Relaxed structures: amorphous Si76Al18B6 oxynitride with 46% N

A learned potential made each cell by melting and quenching, and DFT then relaxed it at 0 K.

A cell of the glass, with its volume free (Al7B3N28O33Si30), relaxed in r2SCAN+rVV10:
101
Lattice="10.6924 0 0 0 10.6924 0 0 0 10.6924" pbc="T T T"
O 5.406 4.125 0.331
B 0.805 4.484 0.318
O 3.387 1.518 0.356
N 8.477 3.542 0.565
B 9.976 3.108 0.767
Al 7.584 9.843 0.816
Si 4.821 5.575 0.961
O 9.275 9.779 0.976
N 9.802 1.703 1.378
Si 2.205 6.411 1.44
Si 7.381 6.686 1.414
N 7.011 0.788 1.497
N 2.817 8.087 1.467
O 1.034 10.122 1.512
Si 8.158 2.151 1.589
N 0.038 4.235 1.635
Si 10.253 0.08 1.76
Si 3.105 1.548 1.912
O 7.12 8.29 1.94
N 3.46 5.296 1.954
O 6.011 6.069 1.997
O 8.786 6.324 2.06
O 1.603 1.843 2.28
Si 2.133 9.356 2.397
Si 10.176 5.659 2.523
N 0.909 6.57 2.489
O 3.334 10.632 2.545
O 4.026 2.666 2.673
Al 0.734 3.098 3.015
Si 6.804 0.94 3.18
Si 3.655 4.178 3.237
N 7.837 2.273 3.369
O 10.011 10.46 3.377
Si 6.627 8.447 3.602
O 5.091 8.81 3.643
O 7.496 9.911 3.828
O 5.508 0.864 4.043
N 2.074 4.027 4.019
O 1.759 9.095 3.991
Al 4.329 10.323 4.037
O 4.867 4.778 4.086
Al 1.299 5.798 4.101
N 10.182 5.34 4.167
O 10.397 2.542 4.259
Si 9.021 10.16 4.589
N 7.015 7.213 4.742
Si 8.899 2.334 4.761
O 2.558 6.529 4.949
Al 5.86 5.73 5.1
O 8.734 0.829 5.403
N 3.357 10.47 5.506
N 9.214 8.843 5.634
Si 1.953 9.549 5.599
Si 1.934 3.574 5.721
Si 9.831 4.822 5.711
N 8.703 3.561 5.967
Si 8.189 7.478 5.996
N 2.022 1.992 6.215
O 3.275 4.27 6.301
O 0.654 4.437 6.301
N 6.146 4.44 6.402
Si 3.015 6.828 6.417
N 9.128 6.128 6.53
N 0.638 10.3 6.531
Si 3.407 1.029 6.625
O 4.594 6.359 6.55
O 4.899 1.625 6.717
N 2.322 8.321 6.741
Si 7.41 3.593 7.125
Si 4.624 4.661 7.073
Si 10.026 9.355 7.127
O 7.316 1.971 7.334
Si 1.199 1.028 7.428
N 7.787 7.767 7.712
Si 6.037 1.163 7.77
O 6.303 10.268 7.821
O 2.327 6.274 7.927
Si 9.221 6.769 8.115
N 10.551 7.931 8.083
O 8.933 10.105 8.082
N 2.757 0.618 8.174
N 10.671 1.76 8.245
Si 1.553 7.828 8.191
Si 7.527 9.316 8.442
N 4.282 4.317 8.677
N 7.118 3.997 8.862
O 5.41 1.79 9.238
B 0.196 2.589 9.204
O 9.319 5.554 9.213
Al 3.091 5.545 9.439
Si 5.548 3.545 9.499
O 2.226 8.278 9.561
Al 3.757 0.539 9.7
Si 8.101 4.739 10.038
O 7.2 9.183 9.99
N 0.257 3.364 10.294
O 4.274 9.657 10.294
N 4.25 6.67 10.428
O 7.395 6.15 10.598
Si 3.54 8.257 10.597
N 1.692 5.522 10.669

A cell of the glass, with its volume free (Al7B2N27O31Si29), relaxed in r2SCAN+rVV10:
96
Lattice="10.3849 0 0 0 10.3849 0 0 0 10.3849" pbc="T T T"
N 5.253 4.443 0.068
O 1.72 2.757 0.246
Si 2.216 6.356 0.21
N 9.374 2.402 0.346
O 0.709 6.727 0.385
B 6.29 3.737 0.635
O 4.055 8.977 0.715
N 8.161 6.513 1.145
N 7.699 0.41 1.18
Si 0.49 2.364 1.168
N 7.02 3.13 1.476
N 2.89 5.616 1.533
Si 8.17 1.954 1.623
Si 4.484 4.889 1.625
Al 9.904 6.823 1.652
Al 8.003 9.062 1.671
O 9.806 8.672 1.834
O 3.925 0.911 2.027
N 0.36 0.92 2.116
Si 3.623 9.696 2.092
O 5.622 5.85 2.243
O 0.371 3.517 2.337
O 2.08 9.202 2.277
O 4.319 3.515 2.472
Si 7.093 6.556 2.493
Si 0.561 9.674 2.541
N 6.773 8.246 2.728
Si 4.36 2.047 3.135
Si 2.031 5.879 3.143
N 0.312 6.233 3.198
O 4.514 9.14 3.304
N 8.531 1.912 3.415
B 5.84 8.886 3.6
Si 10.056 1.159 3.721
O 3.083 6.9 3.743
N 7.919 5.892 3.823
Si 0.782 3.581 3.894
O 2.135 4.455 3.985
N 5.77 1.687 4.076
O 3.168 1.925 4.245
N 0.007 9.925 4.167
Si 9.507 5.805 4.439
O 0.718 2.099 4.515
Si 7.311 2.353 4.578
O 10.015 4.218 4.86
N 6.173 9.369 4.942
O 5.053 5.56 5.028
Al 6.814 5.548 5.274
O 1.344 7.986 5.308
Si 5.753 0.57 5.418
Al 2.935 7.335 5.393
N 7.206 3.738 5.608
Si 0.448 9.24 5.704
Si 3.369 2.063 5.846
N 7.251 1.254 6.142
O 4.19 3.393 6.135
N 9.414 6.083 6.125
N 4.261 0.653 6.31
Si 4.213 4.996 6.261
O 6.775 6.992 6.29
Si 6.123 8.414 6.341
O 9.762 0.953 6.45
N 2.793 5.91 6.526
N 9.366 8.94 6.641
O 1.988 2.251 6.715
N 4.229 8.206 6.719
N 1.667 10.056 6.734
Al 9.812 4.449 6.953
Si 0.858 1.115 7.075
Si 7.271 2.864 7.084
Si 3.363 9.776 7.084
Si 8.34 10.341 7.065
Si 9.48 7.33 7.253
O 6.889 9.398 7.394
N 8.751 3.207 7.849
N 5.023 5.38 7.78
Si 1.665 5.98 7.822
O 0.653 7.256 7.826
N 0.883 4.527 8.104
Si 4.257 6.884 8.126
O 6.096 2.978 8.226
O 8.527 6.825 8.458
O 0.533 1.732 8.596
N 8.372 0.638 8.721
O 3.461 9.8 8.708
O 3.505 3.274 8.762
Si 4.92 3.986 8.789
Al 1.795 3.152 8.921
Si 9.272 2.083 9.05
N 2.839 6.528 9.08
O 5.235 7.801 9.148
O 5.772 0.074 9.654
Si 4.673 9.296 9.657
Si 7.371 -0.001 9.947
Al 7.745 7.1 9.893
O 7.656 8.777 10.242

A cell of the glass, with its volume free (Al7B2N27O33Si30), relaxed in r2SCAN+rVV10:
99
Lattice="10.5943 0 0 0 10.5943 0 0 0 10.5943" pbc="T T T"
O 4.339 9.78 0.007
N 6.635 0.719 0.093
O 1.857 0.248 0.32
Si 0.047 7.627 0.283
O 4.107 1.775 0.409
Al 10.475 3.104 0.377
O 1.699 7.768 0.416
Si 5.694 2.194 0.548
O 6.574 8.416 0.45
N 10.078 9.293 0.513
Si 5.854 9.898 0.623
O 1.527 3.153 0.788
N 9.322 4.521 0.848
O 2.784 5.415 1.054
O 9.852 1.601 1.21
Si 4.103 6.292 1.312
B 2.204 8.111 1.655
Si 2.253 4.101 1.82
N 10.312 6.885 1.919
N 3.609 7.826 2.015
N 5.948 2.604 2.216
O 5.098 5.355 2.232
Si 9.24 5.521 2.22
O 7.783 6.335 2.203
Si 10.102 9.217 2.207
N 5.611 10.198 2.267
O 3.427 3.446 2.691
N 1.233 8.595 2.733
Si 9.557 1.471 2.811
O 1.1 4.651 2.828
Si 4.647 8.887 2.913
Si 4.964 3.891 3.041
Si 6.26 1.049 3.082
B 0.38 7.4 3.126
Si 7.466 7.603 3.127
N 8.612 8.838 3.089
N 10.367 0.005 3.277
N 8.011 0.936 3.347
N 5.892 7.95 3.643
O 10.329 2.566 3.672
N 9.381 4.96 3.88
O 3.583 9.584 3.924
Al 1.59 10.253 3.985
Si 0.273 4.042 4.083
Si 8.812 10.191 4.15
N 5.45 1.018 4.542
N 2.507 1.197 4.515
N 10.535 7.227 4.501
N 5.152 4.021 4.724
O 7.721 6.928 4.788
Si 3.93 0.353 4.855
Si 9.241 6.185 5.052
Si 6.133 7.535 5.273
N 1.289 4.052 5.424
O 1.286 9.426 5.469
Al 5.779 2.519 5.619
Al 2.435 2.541 5.753
O 7.466 2.485 5.792
O 5.05 6.558 5.847
Si 0.93 7.927 5.764
N 8.969 10.247 5.826
O 2.101 6.813 5.905
Si 4.955 4.949 6.188
O 6.455 8.793 6.194
O 3.921 10.196 6.338
Al 8.479 1.339 6.408
Si 1.917 5.272 6.44
O 9.283 5.852 6.631
O 4.337 2.092 6.687
O 3.396 4.702 6.737
O 9.984 2.177 6.91
N 10.518 7.997 7.171
Si 9.603 9.434 7.242
O 1.881 1.896 7.257
N 6.038 4.504 7.326
Si 4.302 0.644 7.501
O 0.976 5.488 7.786
Si 6.611 9.236 7.751
Si 0.546 1.428 7.883
Si 10.258 6.458 7.888
N 5.905 0.208 8.016
O 0.052 10.457 8.024
O 8.22 9.223 8.12
O 8.093 1.433 8.248
Al 9.234 2.764 8.43
O 5.925 8.041 8.588
O 3.323 0.609 8.767
N 8.554 4.302 8.77
Si 6.765 4.417 8.779
Si 6.703 1.322 9.089
N 10.582 1.985 9.436
N 6.237 2.926 9.644
N 9.897 6.653 9.614
N 7.068 5.838 9.888
Si 8.724 5.385 10.046
Si 6.106 7.218 9.98
Si 3.347 0.475 10.372
O 4.677 6.647 10.447
Al 0.148 0.407 10.582

A cell of the glass, with its volume free (Al7B2N27O31Si29), relaxed in r2SCAN+rVV10:
96
Lattice="10.6408 0 0 0 10.6408 0 0 0 10.6408" pbc="T T T"
O 7.221 9.459 0.04
O 6.699 2.067 0.181
O 2.313 10.064 0.257
O 3.789 5.867 0.389
O 4.152 0.969 0.792
Si 5.265 2.313 0.813
Al 0.131 4.652 0.827
O 9.214 0.807 0.901
Si 2.749 4.738 1.002
Si 1.063 9.401 1.021
Si 6.153 8.465 1.169
O 1.63 7.955 1.408
O 5.373 9.76 1.749
O 1.5 5.556 1.871
Si 10.108 0.972 2.21
O 3.541 3.956 2.216
O 0.648 2.15 2.27
O 9.87 4.235 2.268
O 6.268 7.361 2.309
Si 4.713 0.444 2.415
N 0.371 10.119 2.386
N 5.335 2.081 2.498
Si 1.784 6.964 2.736
Si 10.383 3.119 3.32
Si 4.592 3.413 3.379
Al 5.2 6.569 3.499
N 3.247 6.734 3.54
O 8.826 9.149 3.451
N 9.302 1.666 3.57
Si 10.479 9.144 3.675
N 0.605 7.599 3.795
N 3.891 10.608 3.801
N 5.627 4.691 3.852
O 6.395 9.825 4.089
O 3.925 2.607 4.66
O 0.321 3.668 4.728
Si 7.802 9.327 4.682
Si 4.951 9.584 4.846
N 4.941 7.911 5.012
Si 3.536 1.077 5.123
Si 8.625 1.634 5.146
O 7.443 2.771 5.129
Si 6.796 4.31 5.098
O 7.955 5.431 5.104
Si 3.459 7.114 5.219
N 0.11 9.507 5.337
Si 0.691 7.884 5.534
O 8.021 0.065 5.701
O 2.056 1.078 5.714
N 7.961 8.29 5.986
Al 0.496 0.439 6.143
O 3.701 5.734 6.063
N 4.631 0.126 6.159
Al 8.58 6.585 6.227
N 2.279 7.861 6.194
N 9.823 1.669 6.293
Al 0.019 3.218 6.432
N 10.378 6.784 6.388
N 6.022 4.457 6.62
Si 8.099 9.535 7.148
Si 4.475 4.911 7.185
B 0.244 5.767 7.249
N 10.059 4.559 7.495
Si 5.296 0.224 7.737
O 1.138 2.659 7.899
N 3.466 3.792 7.909
Si 2.172 7.319 7.85
N 6.594 9.721 7.921
N 1.473 5.804 7.951
O 8.028 6.063 7.992
O 0.902 0.283 8.088
Si 6.706 5.019 8.067
N 5.61 1.841 8.344
B 1.648 1.486 8.371
N 9.202 9.529 8.391
O 1.171 8.399 8.506
N 5.262 5.68 8.596
Al 1.817 4.193 8.728
Si 9.043 4.796 8.799
O 3.448 7.436 8.822
Si 0.154 9.548 8.772
Si 4.154 2.641 8.854
N 7.607 3.844 8.92
O 8.235 1.167 9.04
N 2.88 1.441 9.09
Si 7.099 2.245 9.22
N 4.603 10.092 9.189
Si 6.021 9.17 9.428
Si 4.489 6.618 9.763
Si 3.432 0.196 10.104
Al 8.706 10.525 10.146
O 9.678 5.21 10.203
N 5.584 7.789 10.345
O 4.507 3.261 10.382
O 10.577 9.571 10.428
N 1.664 4.064 10.551

A cell of the glass, with its volume free (Al7B3N28O33Si30), relaxed in r2SCAN+rVV10:
101
Lattice="10.408 0 0 0 10.408 0 0 0 10.408" pbc="T T T"
O 1.022 2.164 0.147
N 4.189 3.329 0.063
O 5.526 9.343 0.143
Al 1.459 0.471 0.203
Al 0.514 5.417 0.315
O 0.164 7.108 0.352
Al 4.653 5.024 0.633
N 6.572 4.906 0.745
N 0.019 9.907 0.799
N 3.154 0.362 0.996
Si 3.906 2.102 1.249
N 5.635 1.715 1.276
Si 0.221 8.341 1.376
Al 6.647 8.868 1.417
N 0.968 4.861 1.956
O 8.765 5.697 1.987
O 1.71 8.44 2.022
Si 7.108 5.772 2.073
N 6.244 7.215 2.057
N 3.736 5.496 2.264
O 4.122 8.548 2.447
Si 2.857 9.548 2.354
O 9.449 8.044 2.478
O 7.087 10.125 2.505
N 3.1 2.703 2.616
Si 6.285 1.086 2.703
Si 2.426 4.341 2.72
Si 4.611 7.004 2.683
Si 9.977 5.073 2.899
N 9.317 3.576 3.445
N 6.719 4.934 3.518
N 2.486 0.025 3.748
N 4.978 1.041 3.874
Si 3.338 1.498 3.85
N 7.07 2.037 3.958
Si 7.684 3.597 4.046
Si 9.568 7.731 4.048
O 1.478 3.809 4.146
N 10.174 6.116 4.316
O 4.854 6.851 4.281
Si 0.139 2.897 4.402
O 0.102 8.956 4.527
O 0.015 1.318 4.656
B 5.883 1.712 4.767
Si 5.711 5.595 4.766
O 8.15 7.911 4.825
O 2.993 2.03 5.345
O 4.651 4.551 5.446
Si 10.202 10.276 5.43
Al 2.481 9.831 5.511
N 7.593 4.045 5.687
O 10.166 3.606 5.919
Si 10.384 5.388 5.884
O 3.465 8.45 5.864
O 6.053 9.198 5.93
O 6.649 6.212 6.005
Si 7.603 8.802 6.056
N 8.63 10.165 6.09
N 5.656 2.024 6.163
B 7.732 5.4 6.158
N 1.028 10.097 6.575
Si 3.965 1.913 6.663
N 8.972 5.849 6.741
Si 4.63 9.155 6.7
O 3.814 0.248 6.788
Si 6.911 3.002 6.825
N 1.358 5.421 6.838
Si 4.501 4.525 7.076
B 9.712 2.932 7.16
N 8.438 2.26 7.309
N 3.29 3.338 7.516
O 4.288 6.023 7.549
Si 8.457 0.562 7.604
O 5.949 4.043 7.693
O 7.718 8.09 7.658
Si 1.703 4.039 7.971
Si 8.879 6.932 8.055
N 0.047 7.692 8.116
Si 0.682 9.452 8.11
O 7.052 0.178 8.245
N 0.259 2.97 8.185
Si 1.341 6.521 8.207
N 4.863 8.662 8.324
O 2.537 7.562 8.479
N 9.686 10.316 8.606
Si 4.093 7.144 8.698
O 4.874 1.223 9.121
Al 6.585 9.138 9.075
O 1.944 9.981 9.127
O 8.151 5.945 9.186
N 1.539 5.164 9.272
O 7.033 3.066 9.54
Si 10.062 2.596 9.846
Al 4.136 10.129 9.768
Si 7.713 4.53 10.019
Si 5.613 2.384 10.064
O 4.443 6.499 10.097
Si 9.142 10.298 10.235
O 8.898 1.532 10.341
O 9.377 4.075 10.309
O 7.928 9.163 10.402

A cell of the glass, with its volume free (Al7B2N27O31Si29), relaxed in r2SCAN+rVV10:
96
Lattice="10.285 0 0 0 10.285 0 0 0 10.285" pbc="T T T"
Si 5.742 1.323 0.186
Si 3.086 2.753 0.333
Si 9.025 4.639 0.308
Si 1.615 5.324 0.34
O 7.802 5.732 0.419
N 9.645 0.152 0.482
O 1.718 6.94 0.474
O 3.798 8.276 0.454
Si 1.119 0.192 0.598
O 1.791 1.693 0.68
N 7.437 8.575 0.656
O 8.552 3.205 0.778
B 4.661 9.233 0.826
N 2.882 4.409 1.014
N 4.523 2.106 1.117
N 0.117 5.121 1.183
N 6.959 1.025 1.445
Si 7.512 7.015 1.389
Si 2.53 7.95 1.386
Si 8.178 9.984 1.374
N 1.709 9.408 1.838
Al 7.663 2.656 2.119
O 5 9.254 2.198
O 8.889 7.145 2.257
N 6.273 3.765 2.635
Si 9.986 5.993 2.589
N 6.331 6.626 2.568
Si 4.954 2.669 2.737
Al 3.521 5.092 2.719
N 3.26 7.07 2.792
Al 6.109 0.053 3.112
O 0.805 6.993 3.198
N 8.036 9.81 3.162
N 3.626 3.434 3.407
Al 5.031 7.637 3.367
Si 1.651 10.036 3.417
O 2.576 1.033 3.469
O 8.678 2.13 3.532
Si 6.21 5.199 3.557
N 9.459 5.003 3.829
O 0.179 0.148 3.89
N 5.42 1.491 3.949
Si 2.087 7.359 4.046
Si 2.539 2.481 4.181
O 1.128 3.141 4.219
Si 9.045 0.698 4.403
N 4.73 5.588 4.403
O 2.224 8.92 4.437
Al 9.759 3.312 4.473
Si 7.7 8.706 4.484
N 5.933 8.852 4.614
O 7.177 5.086 4.871
Si 8.622 5.784 5.067
N 8.54 7.467 5.285
O 2.077 6.582 5.418
Si 4.901 1.804 5.53
O 8.32 9.921 5.538
O 3.216 2.15 5.675
N 9.603 1.883 5.785
Si 4.77 4.942 6.083
Si 5.306 9.145 6.285
N 5.318 3.284 6.417
O 9.234 4.989 6.401
O 4.118 7.991 6.514
N 4.786 0.462 6.611
Si 2.875 6.931 6.806
O 7.361 1.858 6.856
O 5.787 5.94 6.908
Al 8.522 8.445 6.932
B 8.694 1.775 6.964
Si 0.572 1.743 7.077
O 1.288 3.215 7.123
N 3.346 5.25 7.099
N 1.657 0.436 7.181
N 6.617 8.634 7.345
Al 3.27 1.291 7.464
Si 6.402 2.879 7.703
O 1.867 7.837 7.7
Si 8.549 5.09 7.863
O 8.061 6.671 7.938
Si 6.409 7.011 7.87
Si 2.431 4.045 8.016
Si 1.182 9.284 8.044
O 7.243 4.194 8.082
N 9.764 9.138 8.086
N 9.495 1.589 8.152
N 3.193 2.709 8.831
O 9.505 4.671 9.043
O 1.638 5.01 9.041
Si 9.154 0.158 9.061
O 6.011 2.212 9.123
O 7.551 10.279 9.092
O 5.887 7.391 9.345
Si 6.521 9.002 9.471
O 1.655 9.711 9.554
N 5.225 10.017 10.04
